Relaxed structures: P-43m Cu3VS4(110) on Ia-3 Dy2O3(110)

2 cells of Cu3VS4(110) on 1 of Dy2O3(110), with [1-1-1] along [1-1-1]; the film is strained by −1.1% and −1.1% in the plane and +0.9% along its normal. The learned potential PET-MAD placed the film on the substrate, for up to three pairs of terminations. DFT then relaxed up to 6 Å on each side of the interface, with the rest of the substrate held and the rest of the film rigid, and the same atoms of each slab alone.

The interface (36 Cu, 40 Dy, 60 O, 48 S and 12 V atoms), relaxed in r2SCAN+rVV10:
196
Lattice="9.1537 0 0 -3.0512 8.6302 0 0 0 56" pbc="T T F"
O 0.855 4.252 7.22
O 3.824 2.335 7.282
Dy 4.31 0.214 7.407
O 6.643 5.915 7.438
O 2.444 6.97 7.478
Dy 1.538 2.22 7.587
Dy 4.603 6.518 7.616
O 2.265 0.017 7.829
O -0.663 1.954 7.79
Dy -1.241 4.162 7.764
Dy 1.72 5.336 8.931
O 5.243 0.812 9.231
O 4.033 5.219 9.209
Dy -1.712 7.254 9.245
O 5.244 7.819 9.169
Dy 4.401 2.991 9.321
O 2.08 3.1 9.506
O 6.592 3.377 9.466
O -0.466 5.39 9.466
Dy 7.465 1.255 9.572
O -0.734 8.53 10.882
O 2.052 6.427 10.957
Dy 4.372 6.618 11.001
O -0.462 2.306 11.146
Dy 4.572 0 11.233
Dy -1.512 4.323 11.221
O 6.577 6.33 11.285
Dy 1.731 2.022 11.449
O 4.048 2.21 11.449
O 6.841 0.073 11.544
Dy -1.329 7.412 12.846
O 6.577 3.229 12.922
O 4.048 5.572 12.932
O -0.475 5.248 13.01
Dy 7.825 1.357 13.087
Dy 1.722 5.672 13.087
O 2.054 3.459 13.163
O 0.852 7.831 13.241
O 0.852 0.805 13.252
Dy 4.38 3.375 13.328
O 3.904 8.624 14.636
Dy 7.432 4.454 14.714
O -2.324 6.708 14.724
O 3.779 1.839 14.867
Dy 1.526 2.158 14.955
O -0.727 2.476 15.044
Dy 4.577 6.473 14.955
O 2.324 6.237 15.186
Dy 1.722 8.491 15.196
O 5.25 4.321 15.275
Dy 7.825 0.94 16.583
O 0.997 0.856 16.747
O 2.199 3.51 16.659
O -0.852 5.114 16.669
Dy 4.38 2.958 16.824
Dy -1.722 7.273 16.824
O 0.475 7.698 16.9
O 5.628 1.086 16.989
O 5.106 7.374 16.978
Dy 1.329 5.533 17.065
O 5.375 4.233 18.373
O 8.157 2.112 18.461
Dy 1.329 2.297 18.451
O 2.577 6.612 18.604
Dy 4.577 0 18.692
Dy -1.526 4.315 18.692
O 3.526 2.018 18.781
Dy 4.774 6.334 18.933
O -2.054 6.518 18.924
O 0.727 4.397 19.012
Dy 4.789 3.104 20.32
O 1.001 1.231 20.397
O 0.451 7.534 20.385
O 5.622 0.93 20.491
Dy 7.811 1.359 20.547
Dy 1.731 5.67 20.548
O 5.1 7.774 20.633
O 6.975 3.539 20.711
O 3.914 5.128 20.728
Dy -1.746 7.683 20.783
O 0.921 4.273 22.113
Dy 4.355 0.124 22.198
O 3.746 2.401 22.158
Dy 1.509 2.134 22.414
O 6.792 6.201 22.382
Dy 4.535 6.477 22.472
O 2.308 6.785 22.484
O 8.423 1.885 22.642
Dy -1.324 4.202 22.718
O -0.89 8.61 22.817
O 5.208 0.87 24.043
Dy 1.71 5.232 23.987
O 6.518 3.296 24.12
Dy 4.399 2.965 24.198
O 4 5.18 24.211
Dy -1.756 7.233 24.206
O 5.238 7.838 24.175
O -0.411 5.602 24.263
Dy 7.262 1.206 24.362
O 2.134 2.999 24.378
Cu 4.122 6.748 25.614
S 1.944 7.085 26.115
Cu 1.756 2.899 26.176
S -0.403 2.401 26.267
S 5.205 7.601 27.592
V 3.022 7.903 27.806
S 5.553 1.383 27.86
S -0.811 5.494 27.893
Cu 1.406 5.821 27.932
Cu 7.835 1.228 27.975
V 0.09 3.534 28.03
S 2.33 3.718 28.08
Cu 4.633 6.785 29.686
S 2.359 6.926 29.676
Cu 4.723 0.454 29.77
S -0.643 2.452 29.805
Cu -1.487 4.581 29.841
S 2.43 0.406 29.894
Cu 1.617 2.519 29.884
S 5.41 4.663 29.9
S 5.403 7.798 31.636
V 3.141 1.422 31.716
S 5.35 1.422 31.723
S 2.397 3.509 31.748
Cu 4.652 3.572 31.726
S -0.798 5.726 31.693
V 6.15 5.731 31.684
Cu -1.472 7.902 31.679
S 2.386 0.386 33.507
S 5.437 4.701 33.507
Cu 4.653 0.352 33.6
Cu 1.604 2.514 33.604
Cu -1.449 4.667 33.6
Cu 4.655 6.829 33.604
S -0.664 2.541 33.702
S 2.388 6.856 33.702
S 5.418 1.336 35.508
Cu 7.684 1.426 35.512
V 0.065 3.576 35.509
S 2.271 3.575 35.508
S -0.684 5.651 35.508
Cu 1.581 5.741 35.512
V 3.116 7.891 35.509
S 5.323 7.891 35.508
S -0.665 2.544 37.318
S 2.386 6.859 37.318
Cu 4.655 0.357 37.415
Cu 1.602 2.51 37.411
Cu -1.447 4.672 37.415
Cu 4.653 6.825 37.411
S 2.388 0.384 37.513
S 5.439 4.699 37.513
V 3.116 1.419 39.321
S 5.323 1.418 39.319
S 2.367 3.494 39.319
Cu 4.632 3.583 39.323
S -0.78 5.733 39.319
V 6.167 5.734 39.321
S 5.419 7.809 39.319
Cu -1.47 7.899 39.323
S 2.386 0.386 41.129
S 5.437 4.701 41.129
Cu 4.653 0.352 41.223
Cu 1.604 2.514 41.227
Cu -1.449 4.667 41.223
Cu 4.655 6.829 41.227
S -0.664 2.541 41.324
S 2.388 6.856 41.324
S 5.418 1.336 43.13
Cu 7.684 1.426 43.135
V 0.065 3.576 43.132
S 2.271 3.575 43.131
S -0.684 5.651 43.13
Cu 1.581 5.741 43.135
V 3.116 7.891 43.132
S 5.323 7.891 43.131
S -0.666 2.546 44.935
S 2.385 6.861 44.935
Cu 4.618 0.35 45.021
Cu -1.484 4.665 45.021
Cu 1.615 2.563 45.064
Cu 4.666 6.878 45.064
S 2.355 0.409 45.169
S 5.406 4.724 45.169
S 5.386 1.409 46.882
S -0.717 5.724 46.882
V 3.101 1.436 46.973
S 2.38 3.456 47.009
Cu 4.657 3.571 46.988
V 6.152 5.751 46.973
S 5.431 7.771 47.009
Cu -1.445 7.886 46.988
Cu 4.603 0.129 48.454
Cu -1.5 4.444 48.454
S 2.471 0.328 48.794
S 5.522 4.644 48.794

The strained slab of P-43m Cu3VS4(110) alone (36 Cu, 48 S and 12 V atoms), relaxed in r2SCAN+rVV10:
96
Lattice="9.1537 0 0 -3.0512 8.6302 0 0 0 35.84" pbc="T T F"
S -0.598 2.494 6.554
S 2.467 6.8 6.557
Cu 1.543 2.369 6.826
Cu 4.608 6.677 6.841
S 5.427 1.307 8.33
S -0.668 5.627 8.335
Cu 7.696 1.422 8.363
V 0.046 3.593 8.375
Cu 1.603 5.729 8.364
V 3.1 7.906 8.376
S 2.318 3.561 8.466
S 5.373 7.886 8.473
S -0.709 2.568 10.183
S 2.346 6.881 10.184
Cu 4.655 0.404 10.264
Cu 1.546 2.513 10.332
Cu -1.445 4.723 10.266
Cu 4.6 6.834 10.335
S 2.376 0.398 10.402
S 5.429 4.716 10.402
V 3.111 1.429 12.205
S 5.316 1.423 12.2
S 2.363 3.508 12.211
Cu 4.635 3.588 12.205
S -0.786 5.739 12.202
V 6.163 5.745 12.206
S 5.416 7.824 12.214
Cu -1.467 7.903 12.207
S 2.38 0.395 14.012
S 5.431 4.71 14.012
Cu 4.647 0.36 14.106
Cu 1.598 2.522 14.11
Cu -1.455 4.675 14.106
Cu 4.649 6.838 14.11
S -0.67 2.55 14.207
S 2.381 6.865 14.207
S 5.412 1.344 16.013
Cu 7.677 1.434 16.018
V 0.058 3.584 16.015
S 2.265 3.584 16.014
S -0.69 5.66 16.013
Cu 1.575 5.749 16.018
V 3.11 7.9 16.015
S 5.316 7.899 16.014
S -0.671 2.552 17.824
S 2.38 6.867 17.824
Cu 4.649 0.365 17.921
Cu 1.596 2.518 17.917
Cu -1.453 4.68 17.921
Cu 4.647 6.833 17.917
S 2.381 0.392 18.018
S 5.433 4.707 18.018
V 3.11 1.427 19.826
S 5.316 1.426 19.825
S 2.361 3.502 19.825
Cu 4.626 3.592 19.829
S -0.786 5.741 19.825
V 6.161 5.742 19.826
S 5.412 7.817 19.825
Cu -1.476 7.907 19.829
S 2.38 0.395 21.635
S 5.431 4.71 21.635
Cu 4.647 0.36 21.728
Cu 1.598 2.522 21.732
Cu -1.455 4.675 21.728
Cu 4.649 6.838 21.732
S -0.67 2.55 21.83
S 2.381 6.865 21.83
S 5.412 1.344 23.636
Cu 7.677 1.434 23.64
V 0.058 3.584 23.637
S 2.265 3.584 23.636
S -0.69 5.66 23.636
Cu 1.575 5.749 23.64
V 3.11 7.9 23.637
S 5.316 7.899 23.636
S -0.673 2.554 25.441
S 2.379 6.869 25.441
Cu 4.612 0.358 25.527
Cu -1.491 4.674 25.527
Cu 1.609 2.571 25.57
Cu 4.66 6.886 25.57
S 2.349 0.418 25.674
S 5.4 4.733 25.674
S 5.38 1.417 27.387
S -0.723 5.732 27.387
V 3.095 1.444 27.479
S 2.374 3.464 27.514
Cu 4.651 3.579 27.493
V 6.146 5.76 27.479
S 5.425 7.779 27.514
Cu -1.451 7.894 27.493
Cu 4.597 0.137 28.96
Cu -1.506 4.452 28.96
S 2.465 0.337 29.3
S 5.516 4.652 29.3

The interface (36 Cu, 40 Dy, 60 O, 48 S and 12 V atoms), relaxed in r2SCAN+rVV10:
196
Lattice="9.1537 0 0 -3.0512 8.6302 0 0 0 56" pbc="T T F"
O 5.145 0.819 7.308
O 5.414 7.994 7.318
Dy 1.732 5.115 7.351
O 3.921 5.131 7.39
O -0.434 5.513 7.516
Dy 4.372 2.923 7.553
O 2.042 3.065 7.64
Dy -1.75 7.255 7.569
Dy 7.298 1.181 7.729
O 6.482 3.267 7.704
Dy 4.388 6.594 8.933
O -0.758 8.537 8.938
O 2.034 6.392 9.064
O -0.49 2.267 9.222
Dy -1.495 4.277 9.188
O 6.594 6.322 9.341
Dy 1.499 8.612 9.254
Dy 1.683 2.012 9.54
O 6.784 0.093 9.589
O 4.015 2.174 9.579
O 6.587 3.245 11.003
O 4.064 5.603 10.98
Dy -1.329 7.393 10.955
O -0.474 5.253 11.086
Dy 7.806 1.363 11.166
Dy 1.725 5.671 11.182
O 0.847 0.788 11.341
O 2.048 3.466 11.251
O 0.833 7.826 11.325
Dy 4.392 3.39 11.404
O 3.904 8.624 12.717
Dy 7.432 4.454 12.796
O -2.324 6.708 12.805
O 3.779 1.839 12.948
Dy 1.526 2.158 13.036
Dy 4.577 6.473 13.036
O -0.727 2.476 13.125
O 2.324 6.237 13.268
Dy 1.722 8.491 13.277
O 5.25 4.321 13.356
Dy 7.825 0.94 14.664
O 2.199 3.51 14.74
O 0.997 0.856 14.828
O -0.852 5.114 14.75
Dy 4.38 2.958 14.905
Dy -1.722 7.273 14.905
O 0.475 7.698 14.982
O 5.628 1.086 15.07
Dy 1.329 5.533 15.146
O 5.106 7.374 15.059
O 8.157 2.112 16.542
Dy 1.329 2.297 16.532
O 5.375 4.233 16.454
O 2.577 6.612 16.685
Dy 4.577 0 16.773
Dy -1.526 4.315 16.773
O 3.526 2.018 16.862
Dy 4.774 6.334 17.014
O -2.054 6.518 17.005
O 0.727 4.397 17.093
Dy 4.774 3.097 18.401
O 0.997 1.256 18.487
O 0.475 7.545 18.477
O 5.628 0.932 18.565
Dy 7.825 1.357 18.642
Dy 1.722 5.672 18.642
O 5.106 7.774 18.718
O 6.955 3.516 18.797
O 3.904 5.12 18.807
Dy -1.722 7.691 18.883
O 0.849 4.326 20.201
Dy 4.354 0.148 20.263
O 3.769 2.408 20.273
O 6.832 6.149 20.443
Dy 1.531 2.143 20.504
Dy 4.579 6.474 20.505
O 2.322 6.805 20.59
O 8.426 1.929 20.717
Dy -1.317 4.176 20.729
O -0.875 8.619 20.825
Dy 1.735 5.275 22.14
O 5.228 0.846 22.192
O 3.995 5.222 22.304
O 5.232 7.816 22.255
Dy 4.38 3.027 22.395
O 2.038 3.057 22.511
O 6.628 3.38 22.484
Dy -1.729 7.225 22.477
Dy 7.433 1.228 22.602
O -0.453 5.335 22.6
O -0.718 8.591 23.846
O 2.022 6.578 23.945
Dy 4.389 6.716 23.975
O -0.429 2.262 24.097
O 6.401 5.946 24.067
Dy 4.559 0.161 24.156
Dy -1.465 4.275 24.153
Dy 1.779 1.951 24.361
O 3.969 2.243 24.372
O 6.724 0.175 24.456
Cu 7.916 1.107 25.708
Cu 1.813 6.275 25.778
S 1.65 4.104 26.102
S 5.944 7.819 26.236
S 8.004 2.452 27.538
S 4.893 4.723 27.668
S 2.27 7.173 27.74
V 2.754 4.982 27.803
Cu 4.573 6.945 27.824
V -0.031 0.546 27.881
Cu 1.059 2.932 27.947
S 2.104 0.898 28.011
Cu 7.392 1.661 29.627
Cu 4.312 3.886 29.697
S 2.034 4.067 29.668
Cu 1.395 6.239 29.666
S 5.244 8.189 29.678
S 5.146 1.771 29.803
S -0.877 6.188 29.805
Cu -1.638 8.331 29.822
S 8.127 2.798 31.527
Cu 4.433 0.677 31.64
V 5.931 2.825 31.577
S 5.194 4.9 31.571
Cu -1.674 4.989 31.576
V -0.14 7.172 31.632
S 2.073 7.164 31.623
S 2.183 0.637 31.689
S 5.226 1.801 33.412
S -0.877 6.116 33.412
Cu 7.492 1.773 33.509
Cu 4.437 3.927 33.505
Cu 1.39 6.088 33.509
Cu -1.665 8.242 33.505
S 2.172 3.959 33.606
S 5.223 8.274 33.606
V -0.147 0.675 35.414
S 2.059 0.661 35.412
S -0.883 2.755 35.413
Cu 1.389 2.827 35.417
V 2.904 4.99 35.414
S 5.11 4.976 35.412
S 2.168 7.071 35.413
Cu 4.44 7.142 35.417
S 2.174 3.958 37.223
S 5.226 8.273 37.223
Cu 7.489 1.769 37.316
Cu 4.441 3.93 37.32
Cu 1.386 6.084 37.316
Cu -1.661 8.245 37.32
S 5.223 1.801 37.418
S -0.88 6.116 37.418
S 2.168 0.598 39.224
Cu 4.44 0.669 39.228
S -0.992 2.819 39.224
V 5.956 2.833 39.225
S 5.219 4.913 39.224
Cu -1.663 4.984 39.228
V -0.147 7.148 39.225
S 2.059 7.134 39.224
S 5.226 1.801 41.034
S -0.877 6.116 41.034
Cu 7.492 1.773 41.131
Cu 4.437 3.927 41.127
Cu 1.39 6.088 41.131
Cu -1.665 8.242 41.127
S 2.172 3.959 41.229
S 5.223 8.274 41.229
V -0.147 0.675 43.037
S 2.059 0.661 43.035
S -0.883 2.755 43.036
Cu 1.389 2.827 43.039
V 2.904 4.99 43.037
S 5.11 4.976 43.035
S 2.168 7.071 43.036
Cu 4.44 7.142 43.039
S 2.177 3.958 44.84
S 5.228 8.273 44.84
Cu 4.448 3.893 44.926
Cu -1.655 8.208 44.926
Cu 7.535 1.799 44.969
Cu 1.432 6.114 44.969
S 5.258 1.779 45.074
S -0.845 6.094 45.074
S 2.139 0.654 46.786
S 5.19 4.97 46.786
Cu 4.42 0.689 46.892
V 5.977 2.825 46.878
S 8.121 2.818 46.913
Cu -1.683 5.004 46.892
V -0.125 7.14 46.878
S 2.019 7.133 46.913
Cu 4.244 3.805 48.359
Cu -1.859 8.12 48.359
S 5.143 1.861 48.699
S -0.96 6.176 48.699
